Relaxed structures from a DFT study of Ba on Ta's site in Ta2O5 (C2/c)

They can include metastable forms and reference structures, such as a clean host or a free molecule. Learned potentials proposed many of the starting structures, and made any amorphous part.

A periodic cell (BaO50Ta19, charge -1), relaxed in r2SCAN:
70
Lattice="6.4114 -7.3006 0.0282 -7.7548 -2.4335 5.341 -5.068 -7.3006 -5.3974" pbc="T T T"
Ta -0.82 -13.453 -4.076
Ta -3.622 -10.889 -4.016
O -5.782 -7.153 -3.944
O -1.754 -10.124 -3.38
O -1.968 -14.899 -3.271
O -4.278 -9.425 -2.881
O 1.896 -11.645 -2.788
O -7.171 -9.943 -2.574
O -0.767 -12.42 -2.494
O -0.79 -7.592 -2.538
O -3.282 -11.758 -2.098
O 3.165 -9.338 -1.954
O -3.295 -6.955 -1.863
O -4.989 -14.865 -1.52
Ta -1.538 -6.088 -1.469
Ta -1.333 -10.892 -1.45
Ta -7.879 -8.477 -1.437
O -6.069 -12.545 -1.319
Ta -4.304 -8.473 -1.286
O -6.104 -7.804 -1.28
O 0.295 -5.384 -1.281
Ta -4.238 -13.052 -1.157
Ta 2.156 -10.916 -1.23
O 0.352 -10.131 -1.17
Ta 2.055 -5.999 -1.197
O -8.82 -11.932 -0.782
O -2.45 -9.382 -0.714
O 3.899 -6.949 -0.65
O -2.563 -14.251 -0.613
O -2.47 -4.504 -0.649
O 1.377 -2.809 -0.274
O -4.953 -5.148 -0.157
O -4.91 -10.047 -0.145
O 1.428 -7.548 -0.053
O -7.706 -14.439 0.126
O -1.543 -11.882 0.107
O -7.858 -9.453 0.124
O -1.451 -2.204 0.118
O -1.425 -7.029 0.165
O -10.243 -10.393 0.532
O -4.059 -12.611 0.727
O -3.97 -7.685 0.683
O 2.403 -5.176 0.684
Ba -11.526 -8.33 0.844
O -3.935 -2.771 0.763
Ta -8.536 -10.967 1.223
Ta -2.107 -8.541 1.195
O -6.727 -11.678 1.296
O -6.701 -6.801 1.345
Ta -8.444 -6.086 1.298
Ta -2.076 -3.674 1.286
O -0.351 -9.26 1.436
Ta 1.451 -8.608 1.448
Ta -4.911 -6.097 1.407
O -0.308 -4.366 1.399
Ta -5.017 -10.883 1.503
O -3.137 -10.069 2.018
O -3.08 -5.227 1.994
O -9.373 -7.533 2.109
O -5.598 -4.6 2.467
O -5.714 -9.439 2.551
O 0.634 -6.993 2.613
O -2.188 -7.574 2.772
O -8.459 -5.018 2.797
O -4.626 -6.963 3.388
O -4.615 -2.116 3.378
Ta -2.761 -10.873 3.979
Ta -2.723 -6.127 3.962
O -0.96 -10.199 4.129
Ta -5.607 -3.695 4.091

A periodic cell (BaO50Ta19, charge +1, atomic moments summing to 1.7 μB), relaxed in r2SCAN:
70
Lattice="6.4114 -7.3006 0.0282 -7.7548 -2.4335 5.341 -5.068 -7.3006 -5.3974" pbc="T T T"
Ta -3.422 -10.641 -4.183
Ta -0.769 -13.484 -4.137
O -5.636 -7.04 -4.014
O 1.689 -11.29 -3.711
O -1.602 -10.201 -3.413
O -1.894 -14.948 -3.266
O -4.299 -9.416 -2.938
O 1.903 -11.972 -2.697
O -0.844 -7.607 -2.593
O -0.724 -12.469 -2.527
O -7.168 -10.024 -2.537
O -3.206 -11.648 -2.181
O 3.154 -9.463 -2.001
O -3.31 -6.947 -1.919
Ta -1.273 -10.94 -1.481
Ta -7.843 -8.529 -1.526
Ta -1.555 -6.103 -1.531
O 0.284 -5.442 -1.382
Ta -4.095 -12.986 -1.327
O -5.992 -12.773 -1.279
O 0.469 -10.191 -1.308
Ta -4.275 -8.489 -1.348
O -6.104 -7.847 -1.286
Ta 2.054 -5.986 -1.194
O -8.783 -11.942 -0.879
Ta 2.239 -10.726 -0.825
O -2.421 -9.41 -0.778
O -2.635 -14.269 -0.676
O 3.913 -7.01 -0.671
O -2.43 -4.484 -0.621
O 1.313 -3.017 -0.58
O -4.912 -10.053 -0.203
O -4.887 -5.162 -0.233
O -7.75 -14.482 0.032
O 1.432 -7.505 -0.02
O -1.491 -11.919 0.061
O -8.115 -9.399 0.121
O -1.434 -7.031 0.123
O -1.452 -2.216 0.132
Ba -11.31 -8.512 0.392
O -3.999 -12.577 0.635
O -10.432 -10.847 0.591
O -3.937 -7.737 0.634
O 2.455 -5.096 0.614
O -3.971 -2.699 0.833
Ta -2.078 -8.561 1.128
O -6.71 -11.604 1.242
Ta -8.506 -10.967 1.168
O -0.334 -9.309 1.312
O -6.716 -6.822 1.261
Ta -4.923 -6.187 1.324
Ta -8.488 -6.102 1.254
Ta -1.875 -3.758 1.297
O -0.123 -4.313 1.402
Ta -4.941 -10.847 1.451
Ta 1.318 -8.389 1.588
O -2.983 -5.273 1.932
O -3.116 -10.102 1.996
O -9.482 -7.525 2.059
O -5.553 -4.614 2.288
O -5.659 -9.471 2.564
O -2.048 -7.672 2.772
O 0.665 -7.04 2.765
O -8.469 -5.057 2.758
O -4.585 -6.99 3.263
O -4.723 -2.13 3.431
Ta -2.696 -6.186 3.851
Ta -2.723 -10.908 3.96
Ta -5.563 -3.873 3.957
O -7.333 -2.978 4.038

A periodic cell (BaO50Ta19, charge -2, atomic moments summing to 0.9 μB), relaxed in r2SCAN:
70
Lattice="6.4114 -7.3006 0.0282 -7.7548 -2.4335 5.341 -5.068 -7.3006 -5.3974" pbc="T T T"
Ta -0.823 -13.453 -4.091
Ta -3.621 -10.936 -4
O -5.815 -7.2 -3.987
O -1.737 -10.127 -3.395
O -1.911 -14.928 -3.277
O -4.256 -9.428 -2.878
O 1.897 -11.568 -2.767
O -7.154 -9.96 -2.558
O -0.73 -12.436 -2.501
O -0.789 -7.591 -2.535
O -3.249 -11.763 -2.097
O 3.172 -9.332 -1.951
O -3.275 -6.961 -1.824
Ta -1.365 -10.924 -1.46
O -6.088 -12.495 -1.38
Ta -7.863 -8.479 -1.432
Ta -1.513 -6.075 -1.437
Ta -4.297 -13.192 -1.285
Ta -4.287 -8.493 -1.278
O -6.079 -7.808 -1.286
O 0.319 -5.402 -1.278
O -5.085 -14.906 -1.198
Ta 2.129 -10.876 -1.185
O 0.319 -10.13 -1.173
Ta 2.083 -6.043 -1.244
O -8.805 -11.933 -0.792
O -2.444 -9.387 -0.705
O 3.921 -6.944 -0.68
O -2.505 -14.26 -0.632
O -2.476 -4.506 -0.648
O 1.419 -2.8 -0.237
O -4.905 -10.047 -0.142
O 1.465 -7.605 -0.133
O -4.953 -5.138 -0.146
O -7.714 -14.422 0.139
O -1.511 -11.874 0.121
O -7.831 -9.463 0.128
O -1.446 -2.213 0.111
O -1.407 -7.037 0.178
O -10.208 -10.388 0.525
O -4.053 -12.648 0.664
O -3.962 -7.687 0.695
O 2.406 -5.209 0.667
O -3.931 -2.738 0.789
Ba -11.529 -8.393 1.021
Ta -8.521 -10.974 1.232
Ta -2.102 -8.554 1.206
O -6.714 -11.694 1.28
O -6.713 -6.799 1.33
Ta -8.476 -6.092 1.26
Ta -2.109 -3.664 1.295
Ta -4.925 -6.109 1.411
O -0.325 -4.346 1.369
Ta -4.982 -10.96 1.462
O -0.339 -9.252 1.45
Ta 1.429 -8.512 1.469
O -3.125 -10.083 2.001
O -3.085 -5.234 1.99
O -9.347 -7.541 2.131
O 0.787 -6.832 2.403
O -5.686 -9.471 2.515
O -5.595 -4.615 2.483
O -2.169 -7.583 2.777
O -8.478 -5.028 2.771
O -4.617 -6.975 3.371
O -4.611 -2.101 3.381
Ta -2.752 -10.892 3.976
Ta -2.698 -6.125 3.963
O -0.952 -10.232 4.118
Ta -5.591 -3.684 4.096

A periodic cell (BaO50Ta19, atomic moments summing to 0.9 μB), relaxed in r2SCAN:
70
Lattice="6.4114 -7.3006 0.0282 -7.7548 -2.4335 5.341 -5.068 -7.3006 -5.3974" pbc="T T T"
Ta -0.788 -13.491 -4.134
Ta -3.577 -10.88 -4.105
O -5.666 -7.08 -4.065
O -1.733 -10.122 -3.446
O -1.887 -14.948 -3.325
O 1.787 -11.192 -3.186
O -4.264 -9.426 -2.967
O -0.737 -12.42 -2.565
O -7.173 -10.01 -2.6
O -0.752 -7.601 -2.578
O -4.43 -5.062 -2.533
O -3.237 -11.696 -2.155
O 3.211 -9.387 -1.993
O -3.237 -7.015 -1.874
Ta -1.319 -10.904 -1.493
Ta -7.817 -8.524 -1.513
Ta -1.513 -6.121 -1.533
Ta -4.091 -13.106 -1.374
Ta -4.269 -8.507 -1.36
O -6.07 -7.804 -1.358
O 0.312 -5.394 -1.363
O -5.979 -12.854 -1.263
Ta 2.063 -6.051 -1.253
O 0.4 -10.167 -1.246
Ta 2.19 -10.844 -1.123
O -8.784 -11.921 -0.824
O -2.422 -9.409 -0.76
O -2.613 -14.316 -0.684
O 3.918 -6.99 -0.695
O -2.455 -4.508 -0.679
O 1.379 -2.833 -0.366
O -4.896 -10.063 -0.228
O 1.429 -7.548 -0.092
O -4.949 -5.115 -0.126
O -1.522 -11.938 0.022
O -7.752 -14.457 0.074
O -7.85 -9.429 0.085
O -1.411 -7.024 0.133
O -1.411 -2.222 0.089
Ba -5.138 -15.545 0.401
O -10.26 -10.356 0.481
O -4.014 -12.623 0.629
O 2.422 -5.185 0.635
O -3.944 -7.715 0.654
O -3.945 -2.755 0.661
O -6.716 -11.612 1.204
Ta -8.54 -10.944 1.159
Ta -2.096 -8.533 1.164
Ta -2.03 -3.728 1.234
O -0.336 -9.295 1.324
O -6.729 -6.83 1.267
Ta -8.494 -6.107 1.257
Ta -4.959 -10.917 1.399
Ta -4.944 -6.162 1.372
O -0.271 -4.39 1.401
Ta 1.393 -8.517 1.471
O -3.11 -10.089 1.969
O -9.469 -7.546 2.041
O -3.034 -5.267 1.961
O -5.565 -4.641 2.426
O -5.659 -9.484 2.509
O 0.719 -7.083 2.688
O -8.44 -5.047 2.75
O -2.058 -7.649 2.801
O -4.586 -7.002 3.33
O -4.632 -2.116 3.345
Ta -2.729 -10.894 3.943
Ta -2.732 -6.16 3.896
O -0.922 -10.201 4.041
Ta -5.568 -3.731 4.034

A periodic cell (BaO50Ta19, charge -3), relaxed in r2SCAN:
70
Lattice="6.4114 -7.3006 0.0282 -7.7548 -2.4335 5.341 -5.068 -7.3006 -5.3974" pbc="T T T"
Ta -0.808 -13.472 -4.118
O -5.76 -7.172 -4.052
Ta -3.609 -11.011 -4.032
O -1.7 -10.198 -3.423
O -1.889 -14.986 -3.31
O -4.262 -9.467 -2.939
O 1.946 -11.734 -2.772
O -7.186 -9.959 -2.596
O -0.769 -7.649 -2.601
O -0.76 -12.536 -2.474
O -3.272 -11.765 -2.111
O 3.204 -9.412 -1.997
O -3.247 -7.026 -1.861
O -6.052 -12.234 -1.769
Ta -1.354 -10.981 -1.504
Ta -7.879 -8.505 -1.454
Ta -1.479 -6.134 -1.477
Ta -4.407 -13.208 -1.391
O 0.348 -10.207 -1.255
Ta -4.294 -8.535 -1.337
O -6.087 -7.84 -1.333
Ta 2.128 -6.09 -1.278
O 0.351 -5.48 -1.34
Ta 2.166 -10.952 -1.227
O -8.689 -11.97 -0.85
O -5.796 -14.333 -0.77
O -2.433 -9.437 -0.75
O 3.944 -7.009 -0.712
O -2.444 -4.57 -0.667
O -2.641 -14.354 -0.648
O 1.494 -2.905 -0.297
O -4.895 -10.065 -0.176
O 1.479 -7.684 -0.174
O -4.911 -5.199 -0.158
O -1.469 -11.92 0.09
O -7.819 -9.502 0.1
O -1.375 -7.096 0.144
O -1.443 -2.259 0.092
O -8.017 -14.364 0.184
O -10.167 -10.528 0.506
O -3.993 -12.62 0.61
O -3.946 -7.752 0.637
O 2.335 -5.326 0.67
O -3.915 -2.807 0.777
Ba -11.386 -8.502 0.926
Ta -2.08 -8.628 1.142
O -6.653 -11.79 1.197
Ta -8.464 -11.071 1.174
Ta -8.489 -6.112 1.211
O -0.303 -4.367 1.202
O -6.719 -6.833 1.259
Ta -2.114 -3.736 1.308
Ta -4.934 -11.006 1.419
O -0.322 -9.329 1.38
Ta 1.438 -8.54 1.444
Ta -4.904 -6.195 1.39
O -3.093 -10.14 1.972
O -3.061 -5.322 1.961
O -9.324 -7.565 2.122
O -5.572 -4.675 2.426
O -5.668 -9.544 2.492
O 0.784 -6.988 2.481
O -2.175 -7.669 2.716
O -8.446 -5.076 2.742
O -4.595 -7.048 3.321
O -4.642 -2.132 3.4
Ta -2.7 -10.946 3.969
Ta -2.47 -6.206 3.954
Ta -5.503 -3.809 4.061
O -7.295 -3.009 4.076

A periodic cell (BaO50Ta19, charge -2, atomic moments summing to 0.9 μB), relaxed in r2SCAN:
70
Lattice="6.4114 -7.3006 0.0282 -7.7548 -2.4335 5.341 -5.068 -7.3006 -5.3974" pbc="T T T"
Ta -0.817 -13.483 -4.099
O -5.746 -7.166 -4.056
Ta -3.61 -10.978 -4.046
O -1.703 -10.208 -3.417
O -1.906 -14.962 -3.299
O -4.256 -9.472 -2.939
O 1.947 -11.73 -2.79
O -7.188 -9.955 -2.605
O -0.771 -7.652 -2.596
O -0.749 -12.528 -2.479
O -3.276 -11.796 -2.116
O 3.202 -9.405 -1.993
O -3.248 -7.025 -1.862
O -6.052 -12.252 -1.732
Ta -1.334 -10.969 -1.495
Ta -1.473 -6.135 -1.473
Ta -4.374 -13.166 -1.355
Ta -7.882 -8.515 -1.442
Ta -4.297 -8.527 -1.333
O -6.092 -7.842 -1.34
Ta 2.133 -6.078 -1.276
O 0.354 -5.473 -1.329
Ta 2.177 -10.962 -1.24
O 0.359 -10.202 -1.244
O -5.864 -14.422 -0.839
O -8.706 -11.995 -0.846
O -2.435 -9.445 -0.765
O 3.951 -6.993 -0.709
O -2.439 -4.563 -0.668
O -2.646 -14.359 -0.635
O 1.467 -2.905 -0.316
O -4.893 -10.074 -0.178
O -4.912 -5.2 -0.17
O 1.48 -7.638 -0.128
O -1.488 -11.925 0.084
O -7.821 -9.512 0.105
O -1.374 -7.102 0.14
O -1.439 -2.246 0.094
O -7.903 -14.356 0.189
O -10.172 -10.54 0.5
O -4.026 -12.652 0.614
O -3.951 -7.754 0.628
O 2.405 -5.278 0.661
O -3.919 -2.8 0.767
Ba -11.361 -8.505 0.931
Ta -2.086 -8.637 1.124
O -6.659 -11.786 1.209
Ta -8.468 -11.074 1.185
Ta -8.48 -6.12 1.221
O -0.294 -4.38 1.225
O -6.715 -6.84 1.261
Ta -2.095 -3.723 1.289
Ta -4.946 -10.993 1.428
O -0.324 -9.327 1.384
Ta 1.441 -8.569 1.447
Ta -4.908 -6.191 1.378
O -3.099 -10.146 1.966
O -3.054 -5.31 1.951
O -9.319 -7.571 2.123
O -5.568 -4.671 2.417
O -5.672 -9.535 2.498
O 0.751 -7.038 2.579
O -2.199 -7.665 2.684
O -8.451 -5.075 2.743
O -4.586 -7.035 3.323
O -4.634 -2.142 3.399
Ta -2.505 -6.173 3.884
Ta -2.709 -10.94 3.959
Ta -5.527 -3.8 4.051
O -7.304 -2.997 4.066

A periodic cell (BaO120Ta47, charge -3), relaxed in r2SCAN:
168
Lattice="-12.8228 0 -0.0563 -3.7247 7.3006 -10.7666 -3.7247 -7.3006 -10.7666" pbc="T T T"
O -8.183 0.207 -20.171
O -10.701 -0.36 -19.489
O -13.166 0.255 -19.035
O -15.998 -0.286 -18.741
O -12.076 -2.115 -18.177
O -18.461 0.335 -18.006
Ta -10.221 -1.184 -17.623
Ta -16.699 1.225 -17.605
O -8.441 -0.527 -17.46
Ta -13.11 1.247 -17.478
O -14.864 1.914 -17.465
Ta -6.644 -1.194 -17.406
O -17.625 -2.11 -16.867
O -11.216 0.359 -16.884
O -17.665 2.813 -16.836
O -13.699 -0.278 -16.372
O -7.285 -2.72 -16.268
O -7.331 2.176 -16.254
O -10.241 -2.18 -16.053
O -16.613 0.264 -16.007
O -10.231 2.738 -16.009
O -12.723 -2.794 -15.514
O -12.722 2.059 -15.514
O -6.301 -0.378 -15.412
O -15.47 -1.937 -14.975
Ta -10.854 1.198 -14.971
Ta -10.86 -3.679 -14.928
Ta -17.263 -1.246 -14.903
Ta -17.312 3.669 -14.905
O -9.083 -4.358 -14.808
Ta -13.718 -1.228 -14.799
O -9.085 0.484 -14.838
O -15.538 2.931 -14.835
Ta -13.746 3.59 -14.792
Ta -7.276 -3.668 -14.686
Ta -7.308 1.182 -14.715
O -11.866 -0.341 -14.223
O -11.879 4.473 -14.218
O -5.463 -2.8 -14.114
O -5.487 2.121 -14.119
O -14.374 -4.491 -13.713
O -14.417 0.285 -13.677
O -14.375 5.094 -13.707
O -7.987 -2.147 -13.631
O -7.988 2.689 -13.593
O -17.395 -5.138 -13.44
O -10.88 -2.7 -13.367
O -17.298 -0.198 -13.391
O -10.86 2.11 -13.363
O -17.287 4.655 -13.344
O -13.375 -1.98 -12.883
O -6.994 -4.515 -12.76
O -6.964 0.353 -12.758
O -13.377 2.745 -12.838
O -6.988 5.237 -12.751
O -16.205 -2.423 -12.513
Ta -11.509 -1.159 -12.276
Ta -11.512 3.611 -12.257
Ta -11.63 -6.063 -12.206
O -9.86 -5.348 -12.153
Ta -14.562 -3.426 -12.178
Ta -5.128 1.246 -12.185
O -9.755 4.357 -12.157
Ta -4.882 -3.677 -12.138
O -9.723 -0.504 -12.14
Ta -14.394 1.221 -12.093
O -16.171 1.939 -12.147
Ta -14.381 5.99 -12.08
Ta -5.136 6.159 -12.149
Ta -8.047 -6.001 -12.049
Ta -7.933 -1.236 -12.038
Ta -7.978 3.678 -12.04
O -15.947 -4.544 -11.556
O -12.502 5.131 -11.607
O -6.102 -2.095 -11.463
O -12.553 0.362 -11.516
O -6.157 2.784 -11.454
O -12.801 -4.59 -11.441
O -15.115 4.447 -11.047
O -8.708 7.019 -10.958
O -8.654 -2.695 -10.925
O -15.048 -0.268 -10.944
O -8.666 2.159 -10.924
O -11.59 -2.152 -10.736
O -11.533 2.68 -10.658
O -11.574 -7.034 -10.646
O -5.134 0.286 -10.614
O -5.159 5.104 -10.645
O -5.358 -4.54 -10.534
O -14.153 -2.815 -10.178
O -13.929 6.559 -10.248
O -7.85 -5.234 -10.104
O -7.638 -0.35 -10.09
O -14.054 2.073 -10.122
O -7.656 4.51 -10.092
Ba -15.148 -6.008 -9.804
Ta -12.271 -3.648 -9.563
Ta -5.92 -6.092 -9.495
O -10.488 -4.322 -9.497
O -4.036 -1.946 -9.47
Ta -5.819 -1.253 -9.539
O -10.45 0.469 -9.46
Ta -12.226 1.201 -9.545
Ta -5.827 3.626 -9.509
O -10.44 5.28 -9.493
Ta -12.228 6.029 -9.525
Ta -15.095 -1.223 -9.363
Ta -8.68 1.187 -9.367
O -4.045 2.918 -9.398
Ta -15.088 3.622 -9.398
Ta -8.711 6.072 -9.386
Ta -8.711 -3.655 -9.341
O -6.849 -2.767 -8.762
O -13.26 -0.331 -8.821
O -6.835 2.079 -8.776
O -13.22 4.44 -8.8
O -13.059 -5.086 -8.624
O -3.159 -4.357 -8.165
O -9.376 -2.121 -8.245
O -2.971 0.269 -8.22
O -9.344 2.678 -8.248
O -2.882 5.14 -8.232
O -12.208 -2.597 -8.031
O -5.813 -0.281 -7.956
O -12.222 2.126 -7.957
O -5.814 4.604 -7.953
O -5.87 -5.134 -7.863
O -8.383 -4.496 -7.425
O -14.726 -2.041 -7.436
O -8.328 0.344 -7.411
O -14.746 2.755 -7.438
Ta -12.888 -1.194 -6.863
Ta -12.906 3.663 -6.861
Ta -6.458 -3.616 -6.837
Ta -6.503 1.204 -6.834
O -11.126 4.353 -6.793
Ta -9.354 -1.196 -6.653
O -11.123 -0.458 -6.733
O -4.732 1.943 -6.741
Ta -9.347 3.661 -6.681
Ta -2.947 -3.597 -6.607
O -4.756 -2.841 -6.619
Ta -2.967 1.238 -6.64
O -7.536 -2.065 -6.081
O -13.932 0.35 -6.13
O -7.507 2.757 -6.095
O -10.032 -2.725 -5.588
O -10.023 2.148 -5.57
O -3.61 -0.268 -5.519
O -12.896 -2.147 -5.287
O -6.496 0.264 -5.253
O -12.898 2.684 -5.293
O -9.024 -0.331 -4.709
O -2.603 2.07 -4.725
O -2.584 -2.727 -4.593
Ta -13.59 1.167 -4.218
Ta -7.198 -1.242 -4.133
O -11.806 0.499 -4.055
O -5.409 -1.917 -4.005
Ta -10.04 1.247 -3.964
Ta -3.635 -1.209 -3.921
O -8.181 2.089 -3.401
O -1.775 -0.335 -3.349
O -4.314 0.301 -2.847
O -7.246 -0.271 -2.561
O -9.748 0.351 -2.019
O -12.425 -0.5 -1.327
O -2.514 0.364 -0.72

A periodic cell (BaO120Ta47, charge -1), relaxed in r2SCAN:
168
Lattice="-12.8228 0 -0.0563 -3.7247 7.3006 -10.7666 -3.7247 -7.3006 -10.7666" pbc="T T T"
O -8.131 0.175 -20.13
O -10.704 -0.357 -19.503
O -13.172 0.262 -19.05
O -16.01 -0.288 -18.752
O -12.112 -2.11 -18.188
O -18.493 0.358 -18.086
Ta -16.728 1.235 -17.671
Ta -10.248 -1.188 -17.626
Ta -6.676 -1.153 -17.459
O -8.481 -0.507 -17.468
Ta -13.133 1.274 -17.506
O -14.894 1.926 -17.514
O -17.668 -2.091 -16.898
O -11.265 0.347 -16.893
O -17.678 2.814 -16.864
O -13.775 -0.271 -16.411
O -7.337 -2.693 -16.303
O -7.356 2.182 -16.279
O -10.281 -2.171 -16.045
O -16.638 0.286 -16.046
O -10.239 2.707 -16.042
O -12.774 -2.775 -15.504
O -6.341 -0.353 -15.456
O -12.747 2.055 -15.532
Ta -17.309 -1.2 -14.969
Ta -10.89 1.195 -14.984
Ta -10.905 -3.655 -14.925
O -15.538 -1.941 -14.863
O -15.542 2.917 -14.853
Ta -17.312 3.648 -14.925
O -9.132 -4.346 -14.818
Ta -13.776 -1.188 -14.842
O -9.12 0.483 -14.843
Ta -13.76 3.596 -14.797
Ta -7.341 -3.626 -14.735
Ta -7.348 1.198 -14.737
O -11.921 -0.348 -14.215
O -11.885 4.474 -14.222
O -5.514 -2.761 -14.137
O -5.495 2.096 -14.136
O -14.435 0.277 -13.67
O -14.39 5.098 -13.716
O -14.507 -4.555 -13.639
O -8.029 -2.131 -13.624
O -8.004 2.691 -13.601
O -17.386 -5.093 -13.421
O -10.908 -2.679 -13.356
O -17.312 -0.269 -13.372
O -10.892 2.111 -13.379
O -17.293 4.629 -13.358
O -13.407 -2.014 -12.916
O -7.025 -4.491 -12.762
O -6.987 0.349 -12.776
O -13.402 2.74 -12.842
O -6.993 5.231 -12.761
O -15.084 -5.121 -12.402
Ta -11.511 -1.131 -12.278
Ta -11.532 3.611 -12.261
Ta -11.619 -6.079 -12.234
O -9.852 -5.35 -12.169
Ta -5.169 -3.639 -12.197
Ta -5.148 1.235 -12.212
O -16.193 1.92 -12.151
O -9.775 4.356 -12.164
Ta -5.139 6.127 -12.171
Ta -8.065 -6.044 -12.056
O -16.228 -2.823 -12.119
O -9.763 -0.44 -12.129
Ta -14.411 1.222 -12.084
Ta -14.396 5.987 -12.078
Ta -14.392 -3.316 -11.991
Ta -7.991 -1.191 -12.045
Ta -7.996 3.677 -12.043
O -12.533 5.129 -11.592
O -12.701 -4.522 -11.45
O -12.576 0.359 -11.521
O -6.176 2.767 -11.459
O -6.186 -2.098 -11.449
O -15.049 -0.319 -10.953
O -15.125 4.458 -11.045
O -8.72 7.04 -10.95
O -8.705 -2.67 -10.946
O -8.691 2.171 -10.918
O -11.577 -7.031 -10.669
O -5.063 -4.676 -10.659
O -11.662 -2.143 -10.743
O -11.554 2.675 -10.667
O -5.17 5.094 -10.651
O -5.156 0.274 -10.631
O -13.967 6.653 -10.261
O -7.737 -5.18 -10.159
O -14.2 -2.873 -10.105
O -7.667 -0.334 -10.092
O -14.082 2.062 -10.126
O -7.679 4.519 -10.1
Ba -15.246 -5.87 -9.974
Ta -5.891 -6.168 -9.515
O -10.436 -4.359 -9.472
Ta -12.185 -3.661 -9.52
Ta -5.839 -1.203 -9.511
O -10.472 0.472 -9.454
Ta -12.242 1.208 -9.542
Ta -5.843 3.624 -9.515
O -10.476 5.297 -9.508
Ta -12.276 6.047 -9.549
Ta -8.659 -3.649 -9.376
O -4.068 -1.911 -9.404
Ta -8.706 1.202 -9.357
O -4.069 2.91 -9.398
Ta -15.114 3.622 -9.401
Ta -8.748 6.058 -9.382
Ta -15.143 -1.154 -9.298
O -6.849 -2.76 -8.787
O -13.273 -0.333 -8.811
O -6.865 2.088 -8.766
O -13.256 4.457 -8.816
O -13.092 -5.102 -8.697
O -9.379 -2.129 -8.295
O -3.144 -4.345 -8.193
O -2.996 0.323 -8.218
O -9.387 2.674 -8.222
O -2.922 5.136 -8.249
O -12.196 -2.606 -8.005
O -12.245 2.143 -7.961
O -5.844 4.606 -7.957
O -5.854 -5.11 -7.948
O -5.83 -0.254 -7.934
O -8.377 -4.5 -7.451
O -14.73 -2.024 -7.427
O -8.344 0.341 -7.406
O -14.768 2.769 -7.434
Ta -6.45 -3.632 -6.859
Ta -12.936 3.675 -6.87
Ta -12.894 -1.176 -6.845
Ta -6.532 1.23 -6.817
O -11.158 4.376 -6.775
Ta -9.354 -1.234 -6.699
O -11.115 -0.464 -6.728
O -4.753 1.959 -6.718
Ta -9.385 3.676 -6.672
Ta -2.95 -3.601 -6.624
O -4.759 -2.847 -6.625
Ta -2.986 1.274 -6.601
O -7.525 -2.081 -6.102
O -13.936 0.368 -6.116
O -7.548 2.771 -6.08
O -10.03 -2.74 -5.609
O -3.612 -0.266 -5.53
O -10.055 2.176 -5.508
O -12.9 -2.151 -5.286
O -6.517 0.257 -5.257
O -12.922 2.706 -5.295
O -9.02 -0.38 -4.742
O -2.627 2.098 -4.709
O -2.579 -2.736 -4.61
Ta -13.585 1.201 -4.198
Ta -7.148 -1.284 -4.15
O -5.379 -1.947 -4.013
O -11.813 0.507 -4.039
Ta -9.991 1.106 -4.015
Ta -3.605 -1.216 -3.938
O -1.771 -0.326 -3.357
O -8.254 2.109 -3.405
O -4.303 0.301 -2.867
O -7.205 -0.262 -2.605
O -9.69 0.307 -2.071
O -12.437 -0.507 -1.34
O -2.505 0.346 -0.724
